Relaxed surfaces of Pd6SiSb2 (P-62m)

Miller indices refer to the conventional cell with roughly a = 7.0 Å, c = 3.4 Å. A slab's termination, or an adsorbate's site, needn't be the most stable one. Unless it was free, the lattice is the bulk crystal's, which may come from another functional.

A (10-10) slab (18 Pd, 6 Sb and 3 Si atoms), relaxed in r2SCAN:
27
Lattice="3.5342 0 0 0 6.9539 0 0 0 30.8409" pbc="T T F"
Sb 0 0.03 7.289
Pd 1.767 2.046 7.39
Pd 0 4.309 8.003
Pd 1.767 6.137 9.334
Si 1.767 3.483 9.37
Pd 0 1.771 9.495
Pd 0 4.325 10.902
Sb 0 6.93 11.382
Pd 1.767 2.17 11.738
Pd 1.767 5.674 13.167
Sb 0 3.495 13.423
Pd 0 0.87 13.928
Si 1.767 0.034 15.42
Pd 1.767 2.622 15.42
Pd 0 5.272 15.42
Pd 0 0.87 16.913
Sb 0 3.495 17.418
Pd 1.767 5.674 17.674
Pd 1.767 2.17 19.103
Sb 0 6.93 19.459
Pd 0 4.325 19.939
Pd 0 1.771 21.346
Si 1.767 3.483 21.471
Pd 1.767 6.137 21.507
Pd 0 4.309 22.838
Pd 1.767 2.046 23.451
Sb 0 0.03 23.552

A (11-21) slab (30 Pd, 10 Sb and 5 Si atoms), relaxed in r2SCAN with the first 13 atoms held:
45
Lattice="7.8004 0 0 -1.4984 7.6552 0 0 0 25.4577" pbc="T T F"
Sb 6.302 1.338 10.882
Sb 0.103 6.442 10.882
Pd 2.443 2.967 12.097
Si 4.003 4.863 12.121
Pd 0.465 0.564 12.741
Pd 6.323 5.358 12.753
Pd 4.044 7.235 12.753
Pd 5.165 2.721 13.051
Pd 1.678 5.592 13.051
Sb 3.202 0.732 13.361
Sb 0.103 3.283 13.361
Pd 4.044 4.912 14.576
Si 5.604 6.808 14.6
Si 0.719 0.874 7.54
Pd 5.542 6.732 7.458
Pd 3.033 1.474 7.888
Pd 0.865 3.259 7.888
Pd 3.577 4.345 7.915
Sb 6.25 4.328 8.064
Sb 3.047 6.965 8.064
Pd 6.255 1.624 8.235
Pd 0.392 6.45 8.235
Si 2.499 3.036 9.619
Pd 0.951 1.155 9.928
Pd 4.823 3.464 10.294
Pd 2.473 5.398 10.294
Pd 5.186 6.3 10.29
Pd 3.685 0.732 10.583
Pd 0.01 3.757 10.583
Pd 2.146 2.607 15.048
Pd 7.183 1.507 15.25
Pd 0.099 7.339 15.25
Pd 6.756 4.644 15.52
Pd 3.259 7.522 15.52
Sb 4.817 2.668 15.896
Sb 1.693 5.24 15.896
Pd 5.501 6.682 17.054
Si 0.741 0.9 17.288
Pd 3.074 1.369 17.415
Pd 0.753 3.28 17.415
Pd 3.648 4.431 17.536
Pd 6.275 1.654 17.929
Pd 0.418 6.476 17.929
Sb 6.332 4.402 18.345
Sb 3.103 7.059 18.345

A (11-20) slab (18 Pd, 6 Sb and 3 Si atoms), relaxed in r2SCAN with the first 9 atoms held:
27
Lattice="3.5342 0 0 0 12.0445 0 0 0 23.7905" pbc="T T F"
Pd 0 1.476 10.617
Pd 0 10.568 10.617
Si 1.767 0 11.469
Sb 0 4.015 11.469
Sb 0 8.03 11.469
Pd 1.767 6.022 12.339
Pd 1.767 2.258 12.773
Pd 1.767 9.786 12.773
Pd 0 0 13.174
Pd 0 4.576 7.36
Pd 0 7.468 7.36
Sb 0 1.912 7.923
Sb 0 10.132 7.923
Si 1.767 6.022 8.018
Pd 1.767 0 8.915
Pd 1.767 3.659 9.374
Pd 1.767 8.385 9.374
Pd 0 6.022 9.788
Pd 0 4.518 13.999
Pd 0 7.527 13.999
Si 1.767 6.022 14.902
Sb 0 2.013 15.113
Sb 0 10.031 15.113
Pd 1.767 0 15.468
Pd 1.767 3.811 16.02
Pd 1.767 8.234 16.02
Pd 0 6.022 16.463

A (21-30) slab (30 Pd, 10 Sb and 5 Si atoms), relaxed in r2SCAN with the first 18 atoms held:
45
Lattice="3.5342 0 0 0 18.3982 0 0 0 26.2076" pbc="T T F"
Sb 0 15.77 11.291
Pd 1.767 3.778 11.386
Pd 0 9.173 11.692
Sb 0 11.827 12.049
Pd 0 1.636 12.206
Pd 1.767 17.741 12.239
Pd 0 6.274 12.25
Pd 1.767 13.963 12.524
Si 1.767 7.885 12.808
Sb 0 3.942 13.567
Pd 1.767 10.349 13.662
Pd 0 15.744 13.969
Sb 0 0 14.326
Pd 1.767 5.914 14.515
Pd 0 8.207 14.482
Pd 0 12.845 14.526
Pd 1.767 2.136 14.8
Si 1.767 14.456 15.084
Pd 0 14.456 7.325
Sb 0 17.182 7.427
Pd 0 11.626 7.922
Pd 1.767 0.666 8.145
Si 1.767 13.176 8.285
Sb 0 9.09 8.96
Pd 1.767 15.719 9.132
Pd 0 2.571 9.462
Sb 0 5.302 9.689
Pd 0 13.487 10.018
Pd 0 18.082 10.035
Pd 1.767 11.067 10.063
Pd 1.767 7.388 10.3
Si 1.767 1.343 10.495
Sb 0 10.562 16.011
Pd 1.767 16.935 16
Pd 0 3.915 16.149
Pd 1.767 12.498 16.624
Pd 0 0.958 16.707
Pd 1.767 8.649 16.728
Pd 0 14.788 16.685
Sb 0 6.595 16.77
Si 1.767 2.589 17.312
Pd 1.767 4.983 17.988
Sb 0 17.028 18.251
Pd 1.767 0.572 18.772
Pd 0 2.869 18.837
